Relaxed point defects in SeS4Zn5 (I-4)

Each is one defect in a periodic cell, named by the atoms that it adds and removes. Nearby atoms may have rearranged, and its site needn't be the most stable one. Unless it was free, the lattice is the bulk crystal's, which may come from another functional.

Zn in place of one S atom (S19Se5Zn26, charge +4), loosely relaxed in r2SCAN:
50
Lattice="0 8.6062 -5.4438 8.6062 0 -5.4438 -4.3031 -4.3031 -8.1658" pbc="T T T"
S 1.698 3.449 -16.343
Zn 3.412 2.577 -15.062
Zn 0 4.275 -14.998
Zn 5.174 6.159 -14.762
S 2.581 0.89 -13.687
S -0.821 2.588 -13.657
Se 4.317 4.282 -13.622
Zn 0.9 1.793 -12.335
Zn -2.479 3.225 -12.279
Zn 2.288 -3.422 -12.22
Zn 6.083 3.462 -12.206
Zn 2.617 5.194 -12.185
Zn 5.066 -2.788 -12.042
Zn 3.868 0.337 -11.965
S 3.465 -1.672 -10.918
Se 0.029 -0.02 -10.921
S -3.476 1.682 -10.912
S 5.186 1.767 -10.894
S 1.729 3.454 -10.929
S -1.731 5.154 -10.875
S 6.906 5.175 -10.892
S 3.468 6.918 -10.915
Zn -1.551 1.312 -9.808
Zn 3.442 2.61 -9.572
Zn 5.19 6.092 -9.609
Zn 6.811 0.916 -9.501
Zn 0.251 4.22 -9.376
Zn 1.585 -0.759 -9.272
S 0.915 -2.65 -8.2
S 2.648 0.902 -8.186
S 7.715 2.652 -8.213
Se 4.318 4.349 -8.192
S 0.904 6.059 -8.196
S 6.047 -0.764 -8.116
S -0.828 2.621 -8.137
Zn -0.958 6.626 -7.016
Zn 0.959 1.785 -6.881
Zn 4.282 0.02 -6.787
Zn 6.035 3.425 -6.785
Zn 2.561 5.18 -6.781
Zn -0.366 -1.97 -6.51
Se 8.58 0.011 -5.477
S 5.106 1.764 -5.492
S 1.697 3.472 -5.487
Se 0.009 0.063 -5.448
Zn 3.363 2.57 -4.203
Zn 0.018 4.287 -4.159
Zn 1.839 -0.863 -4.08
S 2.66 0.88 -2.765
Zn 0.697 1.396 -1.87

Zn in place of one S atom (S19Se5Zn26, charge -2), loosely relaxed in r2SCAN:
50
Lattice="0 8.6062 -5.4438 8.6062 0 -5.4438 -4.3031 -4.3031 -8.1658" pbc="T T T"
S 1.658 3.513 -16.342
Zn 3.354 2.549 -15.079
Zn -0.021 4.352 -14.905
S 2.404 0.933 -13.671
Se 4.424 4.268 -13.678
S -0.898 2.618 -13.571
Zn 4.505 0.349 -12.874
Zn 2.558 -3.357 -12.212
Zn 0.76 1.706 -12.19
Zn -2.574 3.462 -12.177
Zn 2.686 5.097 -12.209
Zn 6.129 3.394 -12.146
S 3.535 -1.592 -11.069
S -3.473 1.721 -10.894
S 5.098 1.704 -10.933
S 1.718 3.43 -10.896
S -1.611 5.142 -10.882
S 3.497 6.867 -10.898
Se 8.507 8.476 -10.907
S 6.892 5.132 -10.842
Se -0.142 0.022 -10.685
Zn 5.193 -2.516 -9.723
Zn 1.846 -0.902 -9.588
Zn 6.782 0.822 -9.598
Zn 3.416 2.516 -9.578
Zn -3.662 -2.521 -9.541
Zn 0.04 4.313 -9.514
Zn 5.215 6.091 -9.546
Zn -2.169 1.062 -8.953
S 7.581 2.545 -8.278
S 1.121 -2.664 -8.201
Zn -2.436 -1.185 -8.186
S 5.988 -0.891 -8.207
S 2.63 0.835 -8.165
Se 4.243 4.322 -8.17
S -0.732 2.686 -8.067
S 0.883 6.013 -8.147
Zn -0.637 -1.746 -6.958
Zn -0.939 6.75 -6.888
Zn 4.326 -0.01 -6.806
Zn 0.945 1.724 -6.796
Zn 6.028 3.405 -6.775
Zn 2.508 5.198 -6.693
Se 0.116 -0.024 -5.357
S 5.114 1.727 -5.423
S 1.725 3.441 -5.383
Zn 1.878 -0.891 -3.973
Zn 3.412 2.551 -3.995
Zn -0.001 4.272 -4.027
S 2.577 0.834 -2.657

Zn in place of one S atom (S19Se5Zn26, charge -4), loosely relaxed in r2SCAN:
50
Lattice="0 8.6062 -5.4438 8.6062 0 -5.4438 -4.3031 -4.3031 -8.1658" pbc="T T T"
S 1.69 3.462 -16.362
Zn 3.429 2.511 -15.114
Zn 5.181 6.021 -15.107
Zn 0.018 4.32 -14.932
S 2.441 0.966 -13.687
S -0.908 2.651 -13.57
Se 4.358 4.237 -13.614
Zn 4.582 0.414 -12.767
Zn 0.818 1.741 -12.255
Zn 2.6 -3.395 -12.2
Zn 6.134 3.33 -12.189
Zn -2.648 3.476 -12.157
Zn 2.597 5.104 -12.2
S -3.454 1.722 -10.92
S 1.7 3.431 -10.855
S 6.867 5.131 -10.9
S 3.487 6.852 -10.91
S 3.37 -1.725 -10.805
Se -0.032 0.041 -10.814
S 5.07 1.755 -10.833
S -1.63 5.09 -10.794
Zn -3.07 -1.894 -9.935
Zn 5.209 6.056 -9.56
Zn 1.709 -0.946 -9.456
Zn 6.782 0.848 -9.548
Zn 3.369 2.525 -9.517
Zn -0.041 4.186 -9.417
Zn -2.067 0.033 -8.777
S 7.638 2.585 -8.301
S 5.986 -0.897 -8.199
S 0.93 -2.675 -8.091
S 2.585 0.833 -8.105
S -0.808 2.508 -8.084
Se 4.255 4.326 -8.12
S 0.859 5.98 -8.131
Zn -3.279 -1.797 -7.566
Zn -0.97 -1.562 -7.127
Zn 4.327 -0.018 -6.818
Zn 0.879 1.765 -6.756
Zn 6.132 3.424 -6.768
Zn -0.907 6.83 -6.832
Zn 2.505 5.229 -6.671
S 5.189 1.707 -5.482
Se 0.059 -0.046 -5.359
S 1.737 3.453 -5.377
Zn 3.523 2.571 -4.079
Zn 1.818 -0.948 -4.005
Zn -0.021 4.362 -4.048
S 2.715 0.78 -2.807
Se -0.02 0.026 -0.099

Zn in place of one S atom (S19Se5Zn26, charge +3, atomic moments summing to 0.5 μB), relaxed in r2SCAN:
50
Lattice="0 8.6062 -5.4438 8.6062 0 -5.4438 -4.3031 -4.3031 -8.1658" pbc="T T T"
S 1.689 3.433 -16.328
Zn 3.408 2.562 -15.04
Zn -0.001 4.262 -14.972
Zn 5.189 6.088 -14.868
S 2.591 0.864 -13.657
Se 4.287 -4.287 -13.567
S -0.851 2.583 -13.622
Se 4.295 4.284 -13.602
Zn 0.897 1.787 -12.325
Zn 2.376 -3.432 -12.184
Zn -2.504 3.3 -12.223
Zn 6.065 3.446 -12.194
Zn 2.565 5.187 -12.172
Zn 4.001 0.231 -12.036
S 3.485 -1.724 -10.909
Se 0.026 -0.03 -10.914
S -3.475 1.673 -10.895
S 5.174 1.742 -10.872
S 1.692 3.453 -10.901
S -1.755 5.138 -10.878
S 6.908 5.167 -10.883
S 3.457 6.905 -10.904
Zn -1.559 1.286 -9.775
Zn 3.407 2.58 -9.571
Zn 5.183 6.074 -9.594
Zn 6.813 0.895 -9.467
Zn 1.704 -0.827 -9.376
Zn 0.121 4.299 -9.446
S 0.892 -2.635 -8.196
S 2.638 0.871 -8.184
S 7.73 2.627 -8.178
Se 4.306 4.321 -8.179
S 0.876 6.057 -8.173
S 6.019 -0.818 -8.14
S -0.835 2.639 -8.136
Zn -3.264 -2.26 -7.021
Zn 0.946 1.772 -6.889
Zn -0.941 6.719 -6.939
Zn 4.29 0.002 -6.79
Zn 6.034 3.406 -6.763
Zn 2.542 5.182 -6.773
Zn -0.548 -1.899 -6.636
S 5.134 1.722 -5.462
S 1.698 3.453 -5.477
Se -0.006 0.049 -5.448
Zn 3.38 2.546 -4.194
Zn 1.81 -0.886 -4.071
Zn 0.015 4.274 -4.137
S 2.652 0.855 -2.756
Zn 0.748 1.445 -1.747

Zn in place of one S atom (S19Se5Zn26, charge -1, atomic moments summing to 0.6 μB), relaxed in r2SCAN:
50
Lattice="0 8.6062 -5.4438 8.6062 0 -5.4438 -4.3031 -4.3031 -8.1658" pbc="T T T"
S 1.679 3.524 -16.371
Zn 3.317 2.559 -15.06
Zn -0.002 4.301 -14.941
Se 4.389 4.287 -13.675
S 2.454 0.924 -13.621
S -0.884 2.604 -13.574
Zn 4.547 0.482 -12.683
Zn 2.563 -3.318 -12.209
Zn 0.765 1.696 -12.172
Zn -2.57 3.443 -12.202
Zn 6.122 3.461 -12.151
Zn 2.643 5.105 -12.221
S 3.543 -1.556 -11.057
S -3.53 1.744 -10.924
S 1.71 3.429 -10.883
S 3.489 6.858 -10.923
Se 8.552 8.557 -10.913
S 5.156 1.795 -10.843
S -1.655 5.082 -10.831
S 6.915 5.171 -10.847
Se -0.191 0.011 -10.672
Zn -3.412 -2.668 -9.672
Zn 5.176 -2.487 -9.688
Zn 1.815 -0.893 -9.584
Zn 5.21 6.1 -9.562
Zn 6.834 0.85 -9.528
Zn 3.399 2.541 -9.541
Zn 0.04 4.277 -9.481
Zn -2.284 1.119 -9.053
S 1.039 -2.667 -8.207
Zn -2.469 -1.131 -8.179
S 5.998 -0.872 -8.189
S 2.613 0.833 -8.167
S 7.709 2.55 -8.197
Se 4.293 4.33 -8.152
S -0.794 2.641 -8.079
S 0.874 5.997 -8.144
Zn -0.739 -1.957 -6.875
Zn -0.916 6.8 -6.875
Zn 4.316 0.001 -6.805
Zn 0.92 1.71 -6.813
Zn 6.081 3.406 -6.755
Zn 2.525 5.188 -6.707
Se 0.033 -0.071 -5.436
S 5.132 1.732 -5.436
S 1.713 3.427 -5.412
Zn 1.815 -0.957 -4.063
Zn 0.003 4.261 -4.051
Zn 3.425 2.566 -4.048
S 2.638 0.759 -2.78

Zn in place of one S atom (S19Se5Zn26, charge -3, atomic moments summing to 0.5 μB), loosely relaxed in r2SCAN:
50
Lattice="0 8.6062 -5.4438 8.6062 0 -5.4438 -4.3031 -4.3031 -8.1658" pbc="T T T"
S 1.697 3.507 -16.379
Zn 3.359 2.535 -15.079
Zn 5.17 6.066 -15.095
Zn 0.022 4.317 -14.923
S 2.422 0.96 -13.649
S -0.9 2.636 -13.561
Se 4.348 4.247 -13.633
Zn 4.449 0.326 -12.588
Zn 2.624 -3.347 -12.221
Zn 0.785 1.721 -12.199
Zn 6.123 3.358 -12.197
Zn -2.612 3.512 -12.203
Zn 2.617 5.072 -12.168
S -3.558 1.742 -10.993
S 3.423 -1.637 -10.877
S 6.868 5.178 -10.935
S 3.487 6.842 -10.905
Se -0.092 0.012 -10.764
S 5.083 1.782 -10.824
S 1.688 3.411 -10.821
S -1.63 4.99 -10.684
Zn -3.139 -2.075 -9.953
Zn 6.776 0.828 -9.551
Zn 5.219 6.076 -9.558
Zn 1.737 -0.94 -9.474
Zn 3.38 2.532 -9.495
Zn -2.52 0.371 -9.307
Zn -0.007 4.108 -9.315
Se -4.247 -4.137 -8.278
S 7.639 2.577 -8.302
S 5.996 -0.887 -8.176
S 0.984 -2.694 -8.095
S 2.59 0.828 -8.113
S -0.869 2.403 -8.071
Se 4.273 4.341 -8.116
S 0.857 5.96 -8.105
Zn -2.75 -1.39 -7.76
Zn -0.819 -1.967 -6.764
Zn 4.317 -0.02 -6.806
Zn 0.87 1.704 -6.769
Zn 6.119 3.426 -6.765
Zn -0.859 6.919 -6.804
Zn 2.512 5.207 -6.664
S 5.187 1.711 -5.48
S 1.721 3.42 -5.393
Se 0.054 -0.097 -5.349
Zn 3.513 2.559 -4.086
Zn -0.064 4.309 -4.123
Zn 1.825 -0.987 -3.997
S 2.72 0.758 -2.815

Zn in place of one Se atom (S20Se4Zn26, charge +4), loosely relaxed in r2SCAN:
50
Lattice="0 8.6062 -5.4438 8.6062 0 -5.4438 -4.3031 -4.3031 -8.1658" pbc="T T T"
S 1.735 3.413 -16.291
Zn 5.117 5.846 -15.163
Zn 3.469 2.593 -14.962
Zn 0.047 4.295 -14.895
S 2.648 0.933 -13.567
S -0.849 2.579 -13.614
Se 4.342 4.325 -13.538
Zn 4.314 0.02 -12.271
Zn 0.911 1.779 -12.28
Zn 6.103 3.35 -12.184
Zn 2.524 5.172 -12.163
Zn -2.118 3.2 -11.867
Zn 2.2 -3.226 -11.784
S 3.49 -1.654 -10.862
Se 0.035 -0.007 -10.873
S 5.14 1.695 -10.891
S 1.723 3.433 -10.879
S -1.645 5.172 -10.875
S -3.437 1.683 -10.836
S 6.883 5.124 -10.827
S 3.43 6.849 -10.811
Zn -3.11 -2.173 -9.829
Zn 6.875 0.829 -9.743
Zn 3.42 2.539 -9.584
Zn 0.085 4.277 -9.504
Zn 5.179 6.082 -9.54
Zn 1.779 -0.872 -9.412
Zn -1.706 0.881 -9.42
S 0.908 -2.613 -8.162
S 2.607 0.885 -8.168
S -0.834 2.614 -8.158
Se 4.291 4.306 -8.168
S -2.565 -0.862 -8.115
S 6.01 -0.864 -8.119
S 7.778 2.556 -8.124
S 0.892 6.001 -8.124
Zn -1.057 6.356 -7.121
Zn 6.662 0.965 -7.004
Zn -0.823 -1.806 -6.888
Zn 0.88 1.757 -6.885
Zn 4.057 -0.109 -6.753
Zn 6.045 3.681 -6.732
Zn 2.556 5.156 -6.719
Se 0.076 -0.047 -5.484
S 5.233 1.705 -5.436
S 1.718 3.407 -5.445
Zn 0.126 4.472 -4.216
Zn 1.761 -0.905 -4.005
Zn 3.324 2.6 -4.036
S 2.663 0.81 -2.717

Zn in place of one Se atom (S20Se4Zn26, charge -2), loosely relaxed in r2SCAN:
50
Lattice="0 8.6062 -5.4438 8.6062 0 -5.4438 -4.3031 -4.3031 -8.1658" pbc="T T T"
S 1.583 3.288 -16.158
Zn 5.106 6.053 -15.12
Zn 3.42 2.445 -15.007
Zn -0.09 4.272 -14.881
S 2.589 0.806 -13.572
Se 4.284 4.286 -13.636
S -0.917 2.633 -13.471
Zn 7.548 7.276 -12.359
Zn 4.298 -0.109 -12.251
Zn 0.87 1.769 -12.295
Zn 2.61 -3.878 -12.185
Zn 6.08 3.453 -12.193
Zn 2.531 5.184 -12.205
Zn -2.666 3.725 -12.048
S 3.335 -1.815 -10.96
S 6.93 5.222 -10.973
Se -0.014 -0.002 -10.872
S -3.417 1.725 -10.868
S 5.128 1.698 -10.941
S 1.707 3.454 -10.878
S 3.477 6.881 -10.915
S -1.577 5.267 -10.722
Zn 3.418 2.522 -9.583
Zn 5.236 6.022 -9.602
Zn 1.775 -0.921 -9.499
Zn 6.821 0.961 -9.497
Zn -1.81 0.856 -9.439
Zn 0.092 4.35 -9.413
S 5.817 -0.798 -8.347
Zn -4.226 -4.262 -8.17
S -2.622 -0.918 -8.202
S 2.558 0.859 -8.181
S -0.849 2.606 -8.155
S 7.809 2.637 -8.221
Se 4.298 4.278 -8.151
S 0.835 -2.596 -8.146
S 0.864 6.085 -8.093
Zn -0.932 -1.746 -6.854
Zn 4.282 0.035 -6.819
Zn 0.89 1.798 -6.845
Zn 6.131 3.358 -6.78
Zn 2.548 5.28 -6.712
S 5.244 1.656 -5.477
S 1.725 3.481 -5.462
Se 0.016 0.024 -5.437
Zn 3.523 2.577 -4.262
Zn -0.007 4.373 -4.117
Zn 1.814 -0.917 -4.034
S 2.793 0.856 -2.903
Zn 1.001 1.434 -1.571

Zn in place of one Se atom (S20Se4Zn26, charge -4), loosely relaxed in r2SCAN:
50
Lattice="0 8.6062 -5.4438 8.6062 0 -5.4438 -4.3031 -4.3031 -8.1658" pbc="T T T"
S 1.644 3.373 -16.231
Zn 3.418 2.425 -15.051
Zn -0.049 4.249 -14.93
Se 4.267 4.29 -13.659
S 2.604 0.788 -13.6
S -0.862 2.61 -13.547
Zn -3.369 3.837 -12.848
Zn 0.872 1.747 -12.368
Zn 4.303 -0.071 -12.248
Zn 6.029 3.394 -12.228
Zn 2.537 5.201 -12.22
Zn 3.183 -3.777 -11.92
S 6.842 5.121 -10.972
Se -0.042 0.013 -10.887
S -3.458 1.715 -10.91
S 5.117 1.689 -10.914
S 1.713 3.43 -10.941
S -1.706 5.159 -10.884
S 3.449 6.93 -10.935
S 3.375 -1.649 -10.825
Zn 5.214 -2.483 -9.631
Zn 3.405 2.55 -9.592
Zn -0.02 4.343 -9.59
Zn 5.229 6.113 -9.633
Zn 1.715 -0.857 -9.459
Zn -1.857 0.915 -9.506
Zn 6.802 0.93 -9.422
Zn -3.134 -2.949 -9.117
S 0.971 5.948 -8.256
S 5.939 -0.833 -8.234
S 2.523 0.914 -8.167
S -0.867 2.635 -8.196
S 7.758 2.647 -8.228
Se 4.321 4.318 -8.207
S 0.829 -2.582 -8.148
S -2.53 -0.784 -8.112
Zn 4.316 0.059 -6.872
Zn -0.914 -1.769 -6.768
Zn 0.842 1.84 -6.839
Zn 6.095 3.325 -6.795
Zn 2.604 5.262 -6.734
Zn -0.265 6.822 -6.406
Zn 7.614 0.444 -6.105
S 5.041 1.748 -5.497
S 1.629 3.534 -5.47
Se 0.011 0.047 -5.418
Zn 3.361 2.581 -4.217
Zn -0.103 4.375 -4.065
Zn 1.808 -0.857 -4.012
S 2.689 0.888 -2.786

Zn in place of one Se atom (S20Se4Zn26, charge +1, atomic moments summing to 0.5 μB), relaxed in r2SCAN:
50
Lattice="0 8.6062 -5.4438 8.6062 0 -5.4438 -4.3031 -4.3031 -8.1658" pbc="T T T"
S 1.703 3.392 -16.337
Zn 3.445 2.539 -15.022
Zn 0.015 4.326 -14.982
Zn 5.161 6.053 -15.037
S -0.856 2.608 -13.65
S 2.611 0.874 -13.622
Se 4.301 4.297 -13.607
Zn 4.301 0.006 -12.271
Zn 0.91 1.783 -12.31
Zn 6.041 3.329 -12.201
Zn 2.531 5.195 -12.192
Zn 7.549 6.713 -12.247
Zn 2.283 -3.376 -12.072
Zn -2.287 3.373 -12.06
S 3.442 -1.745 -10.954
S -3.45 1.736 -10.95
Se 0.013 0.003 -10.921
S 5.143 1.659 -10.857
S 1.694 3.464 -10.888
S -1.689 5.223 -10.899
S 3.428 6.899 -10.87
S 6.842 5.04 -10.843
Zn -3.253 -2.416 -9.561
Zn 3.404 2.528 -9.583
Zn 5.144 6.019 -9.583
Zn 1.777 -0.891 -9.493
Zn 6.845 0.877 -9.453
Zn -1.73 0.959 -9.519
Zn 0.024 4.352 -9.507
S 0.872 -2.597 -8.183
S 5.974 -0.882 -8.178
S -2.544 -0.742 -8.168
S 2.588 0.846 -8.186
S -0.85 2.642 -8.184
S 7.799 2.562 -8.116
Se 4.284 4.28 -8.139
S 0.809 6.061 -8.11
Zn -0.853 -1.718 -6.89
Zn 0.874 1.759 -6.887
Zn 4.258 -0.045 -6.832
Zn 6.109 3.432 -6.764
Zn 2.491 5.176 -6.758
S 5.166 1.685 -5.507
S 1.689 3.431 -5.459
Se 0.008 0.015 -5.435
Zn 3.421 2.555 -4.183
Zn 0.001 4.258 -4.083
Zn 1.761 -0.881 -4.013
S 2.641 0.878 -2.748
Zn 0.022 -0.013 -0.169

Zn in place of one Se atom (S20Se4Zn26, charge +3, atomic moments summing to 0.5 μB), relaxed in r2SCAN:
50
Lattice="0 8.6062 -5.4438 8.6062 0 -5.4438 -4.3031 -4.3031 -8.1658" pbc="T T T"
S 1.721 3.431 -16.32
Zn 5.164 5.958 -15.079
Zn 3.444 2.581 -14.985
Zn 0.034 4.307 -14.919
S 2.619 0.898 -13.607
S -0.861 2.596 -13.609
Se 4.322 4.328 -13.565
Zn 4.296 0.026 -12.273
Zn 0.912 1.775 -12.295
Zn 6.089 3.384 -12.193
Zn 2.52 5.189 -12.173
Zn 2.28 -3.265 -11.914
Zn -2.173 3.227 -11.892
S 3.485 -1.671 -10.877
Se 0.023 -0.005 -10.887
S -3.448 1.676 -10.853
S 5.137 1.707 -10.904
S 1.7 3.448 -10.886
S -1.669 5.179 -10.878
S 3.433 6.894 -10.859
S 6.895 5.147 -10.84
Zn -3.218 -2.283 -9.768
Zn 6.832 0.875 -9.631
Zn 3.41 2.539 -9.595
Zn 5.161 6.084 -9.568
Zn 0.051 4.291 -9.499
Zn 1.776 -0.88 -9.444
Zn -1.722 0.875 -9.43
S 0.891 -2.604 -8.172
S 2.598 0.877 -8.185
S -0.846 2.61 -8.159
Se 4.272 4.317 -8.179
S -2.589 -0.872 -8.134
S 6.007 -0.806 -8.128
S 7.719 2.555 -8.138
S 0.89 6.014 -8.137
Zn -1.005 6.511 -7.05
Zn -0.837 -1.792 -6.886
Zn 0.879 1.749 -6.884
Zn 4.15 -0.043 -6.795
Zn 6.03 3.574 -6.763
Zn 2.54 5.165 -6.714
Zn 7.198 0.695 -6.584
Se 0.015 -0.021 -5.465
S 5.218 1.7 -5.495
S 1.716 3.403 -5.447
Zn 0.078 4.365 -4.155
Zn 3.367 2.568 -4.073
Zn 1.754 -0.895 -4.039
S 2.635 0.817 -2.719

Zn in place of one Se atom (S20Se4Zn26, charge -1, atomic moments summing to 0.5 μB), relaxed in r2SCAN:
50
Lattice="0 8.6062 -5.4438 8.6062 0 -5.4438 -4.3031 -4.3031 -8.1658" pbc="T T T"
S 1.598 3.338 -16.186
Zn 3.382 2.461 -14.973
Zn 5.145 6.084 -15.045
Zn -0.1 4.275 -14.884
S 2.545 0.814 -13.568
Se 4.294 4.293 -13.623
S -0.994 2.654 -13.477
Zn 4.288 -0.055 -12.264
Zn 0.816 1.782 -12.293
Zn 6.116 3.5 -12.196
Zn 2.529 5.185 -12.209
Zn 2.707 -3.686 -11.99
Zn -2.754 3.616 -11.933
S 5.131 1.738 -10.965
S 6.995 5.304 -10.996
S 3.382 -1.717 -10.868
Se -0.028 -0.004 -10.863
S 1.703 3.444 -10.896
S 3.498 6.883 -10.933
S -3.457 1.678 -10.814
S -1.629 5.235 -10.751
Zn 6.808 0.951 -9.562
Zn 3.417 2.531 -9.587
Zn 5.263 6.05 -9.625
Zn 0.053 4.288 -9.472
Zn 1.746 -0.883 -9.447
Zn -1.82 0.796 -9.407
S 5.915 -0.781 -8.298
S 7.752 2.648 -8.271
Zn -4.263 -4.264 -8.15
S -2.698 -1.005 -8.217
S 2.611 0.868 -8.151
S -0.854 2.574 -8.158
Se 4.322 4.299 -8.173
S 0.914 6.017 -8.179
S 0.827 -2.601 -8.145
Zn -0.837 7.194 -7.087
Zn -0.961 -1.777 -6.876
Zn 4.344 0.039 -6.789
Zn 0.904 1.791 -6.849
Zn 6.104 3.36 -6.766
Zn 2.568 5.253 -6.718
Se 0 -0.002 -5.476
S 1.75 3.462 -5.456
S 5.311 1.643 -5.415
Zn 3.53 2.537 -4.219
Zn 1.814 -0.931 -4.097
Zn 0.014 4.374 -4.144
S 2.72 0.827 -2.875
Zn 0.835 1.445 -1.702

Zn in place of one Se atom (S20Se4Zn26, charge -3, atomic moments summing to 0.6 μB), relaxed in r2SCAN:
50
Lattice="0 8.6062 -5.4438 8.6062 0 -5.4438 -4.3031 -4.3031 -8.1658" pbc="T T T"
S 1.598 3.35 -16.204
Zn 5.12 6.051 -15.121
Zn 3.409 2.467 -15.045
Zn -0.088 4.271 -14.899
S 2.637 0.788 -13.605
Zn -4.187 4.349 -13.555
Se 4.282 4.279 -13.638
S -0.819 2.587 -13.487
Zn 2.597 -3.76 -12.294
Zn 0.942 1.725 -12.313
Zn 7.64 7.26 -12.279
Zn 4.319 -0.131 -12.249
Zn 6.068 3.428 -12.184
Zn 2.536 5.181 -12.207
Zn -2.635 3.581 -12.109
S 6.886 5.216 -10.988
S 3.336 -1.765 -10.915
Se -0.004 -0.001 -10.868
S 5.121 1.677 -10.934
S 1.73 3.431 -10.895
S 3.463 6.897 -10.924
S -3.408 1.674 -10.822
S -1.59 5.204 -10.736
Zn 3.43 2.528 -9.575
Zn 5.23 6.063 -9.607
Zn 1.778 -0.903 -9.475
Zn 6.812 0.936 -9.486
Zn -1.787 0.847 -9.4
Zn 0.108 4.343 -9.44
S 5.862 -0.827 -8.314
S 7.764 2.67 -8.277
S -2.587 -0.912 -8.172
S 2.551 0.881 -8.162
S -0.841 2.616 -8.151
Se 4.302 4.3 -8.164
S 0.84 -2.603 -8.141
S 0.895 6.054 -8.131
Zn -0.936 -1.793 -6.831
Zn 4.297 0.034 -6.834
Zn 0.875 1.81 -6.822
Zn 6.123 3.355 -6.792
Zn 2.551 5.291 -6.716
S 5.148 1.711 -5.497
S 1.687 3.51 -5.454
Se 0.005 0.013 -5.436
Zn 3.454 2.579 -4.23
Zn -0.05 4.423 -4.131
Zn 1.809 -0.902 -4.02
S 2.733 0.873 -2.859
Zn 0.856 1.471 -1.538

One Zn vacancy (S40Se10Zn49, charge -2), relaxed in r2SCAN:
99
Lattice="-8.6062 -8.6062 -5.4438 -12.9093 4.3031 -2.7219 8.6062 0 -10.8877" pbc="T T T"
S -3.446 -6.909 -16.331
S -6.907 -5.154 -16.331
S -10.31 -3.448 -16.335
Zn -5.194 -6.073 -15.037
Zn -8.606 -4.304 -14.98
Zn -12.019 -2.526 -15.025
Zn -3.383 -2.522 -15.029
Zn -1.776 -7.717 -14.922
Zn 0.025 -4.242 -14.908
Zn -6.845 -0.883 -14.929
S -9.469 -6.004 -13.611
S -0.859 -6.021 -13.611
Se -12.909 -4.31 -13.609
Se -4.297 -4.302 -13.608
S -7.749 -2.601 -13.607
S 0.867 -2.558 -13.649
S -11.198 -0.859 -13.609
S -2.589 -0.851 -13.609
S -6.006 0.852 -13.607
Zn -0.829 -1.814 -12.357
Zn 0.97 1.745 -12.365
Zn -7.722 -6.84 -12.31
Zn 2.451 -3.375 -12.255
Zn -9.504 -1.775 -12.302
Zn -4.288 -0.01 -12.263
Zn -7.738 1.768 -12.324
Zn -11.15 -5.212 -12.174
Zn -2.515 -5.196 -12.19
Zn -14.69 -3.436 -12.178
Zn -6.068 -3.409 -12.191
Zn -2.518 3.397 -12.205
S -3.447 -6.911 -10.887
S -15.514 -5.176 -10.889
S -6.907 -5.162 -10.887
S -10.303 -3.455 -10.882
S -1.709 -3.446 -10.881
S -13.764 -1.708 -10.889
S -5.162 -1.699 -10.88
S 3.441 -1.705 -10.9
Se -8.604 -0.005 -10.882
Se -0.001 0.004 -10.908
S -3.449 1.699 -10.887
S -6.907 3.435 -10.894
Zn -5.194 -6.078 -9.577
Zn -12.014 -2.531 -9.571
Zn -3.415 -2.544 -9.568
Zn -5.206 2.51 -9.573
Zn -13.841 -6.154 -9.534
Zn -17.204 -4.329 -9.519
Zn -8.601 -4.298 -9.497
Zn 0.001 -4.308 -9.54
Zn 1.763 -0.893 -9.498
Zn -10.385 0.89 -9.466
Zn -1.755 0.876 -9.487
Zn -6.838 -0.896 -9.437
S -6.005 -7.758 -8.165
S -9.464 -6.013 -8.159
Se -12.906 -4.309 -8.179
Se -4.32 -4.311 -8.157
S -16.356 -2.603 -8.161
S 0.854 -2.601 -8.17
S -11.197 -0.859 -8.163
S -2.599 -0.852 -8.176
S -6.007 0.855 -8.153
S 2.6 0.853 -8.168
S -9.457 2.593 -8.16
S -7.753 -2.605 -8.145
Zn -0.904 -1.777 -6.863
Zn -18.108 -1.749 -6.859
Zn -7.703 -6.82 -6.849
Zn -14.665 -3.417 -6.754
Zn -9.452 -1.677 -6.787
Zn -4.333 -0.079 -6.759
Zn -12.901 0.004 -6.813
Zn 4.303 -0.014 -6.801
Zn -7.764 1.671 -6.787
Zn -11.141 -5.18 -6.738
Zn -2.533 -5.188 -6.749
Zn -6.048 -3.336 -6.678
S -6.909 -5.15 -5.44
S -10.295 -3.445 -5.446
S -1.703 -3.449 -5.439
S -13.759 -1.701 -5.44
S -5.204 -1.667 -5.401
Se -0.007 -0.001 -5.438
S -12.049 1.693 -5.434
S -3.457 1.692 -5.444
Se -8.468 -0.072 -5.335
Zn -3.481 -2.492 -4.193
Zn -10.285 0.842 -4.102
Zn -13.809 2.529 -4.148
Zn 1.773 -0.908 -4.027
Zn -1.803 0.881 -4.014
S -6.036 0.802 -2.765
Se -4.306 -4.29 -2.718
S -2.611 -0.866 -2.713
S -9.458 2.586 -2.719
Se -12.906 4.299 -2.723
Zn -4.382 0.036 -1.418
